Relaxed structures: NaTlGeF6

Films of NaTlGeF6 with (110) faces were cut to different thicknesses. Each has the bulk's composition, and bare surfaces. Indices refer to the conventional cell of the ordered crystal (F-43m). The in-plane lattice was held at the bulk's, and all atoms relaxed.

The (110) surface of NaTlGeF6 (F-43m), 8.8 Å film, relaxed in PBEsol (GPAW):
27
Lattice="8.2889 0 0 0 5.8611 0 0 0 21.4423" pbc="T T F"
F 2.108 1.311 6.495
F 2.108 4.55 6.495
Tl 0.351 2.931 7.468
F 0.216 0 7.646
Ge 2.082 0 7.723
F 3.902 0 7.885
Na 6.216 0 8.005
F 1.969 1.288 9.041
F 1.969 4.573 9.041
F 6.18 1.648 9.43
F 6.18 4.214 9.43
Tl 4.026 0 10.721
Na 2.003 2.931 10.721
F 4.367 2.931 10.721
Ge 6.204 2.931 10.721
F 8.013 2.931 10.721
F 6.18 1.648 12.012
F 6.18 4.214 12.012
F 1.969 1.288 12.401
F 1.969 4.573 12.401
Na 6.216 0 13.438
F 3.902 0 13.557
Ge 2.082 0 13.719
F 0.216 0 13.796
Tl 0.351 2.931 13.974
F 2.108 1.311 14.947
F 2.108 4.55 14.947

The (110) surface of NaTlGeF6 (F-43m), 11.7 Å film, relaxed in PBEsol (GPAW):
36
Lattice="8.2889 0 0 0 5.8611 0 0 0 24.3732" pbc="T T F"
F 2.137 1.309 6.481
F 2.137 4.552 6.481
Tl 0.381 2.931 7.426
F 0.235 0 7.62
Ge 2.102 0 7.714
F 3.92 0 7.886
Na 6.233 0 7.987
F 1.977 1.29 9.026
F 1.977 4.571 9.026
F 6.184 1.649 9.409
F 6.184 4.212 9.409
Tl 4.068 0 10.744
Na 2.017 2.931 10.708
F 4.36 2.931 10.688
Ge 6.19 2.931 10.698
F 8.007 2.931 10.715
F 6.173 1.638 11.991
F 6.173 4.223 11.991
F 2.028 1.293 12.383
F 2.028 4.569 12.383
Tl 8.212 2.931 13.63
F 0.215 0 13.685
Ge 2.046 0 13.675
F 3.862 0 13.658
Na 6.161 0 13.666
F 2.04 1.282 14.964
F 2.04 4.579 14.964
F 6.121 1.641 15.347
F 6.121 4.221 15.347
Na 2.088 2.931 16.386
F 8.064 2.931 16.487
Ge 6.247 2.931 16.659
F 4.38 2.931 16.753
Tl 4.526 0 16.947
F 6.282 1.622 17.892
F 6.282 4.239 17.892
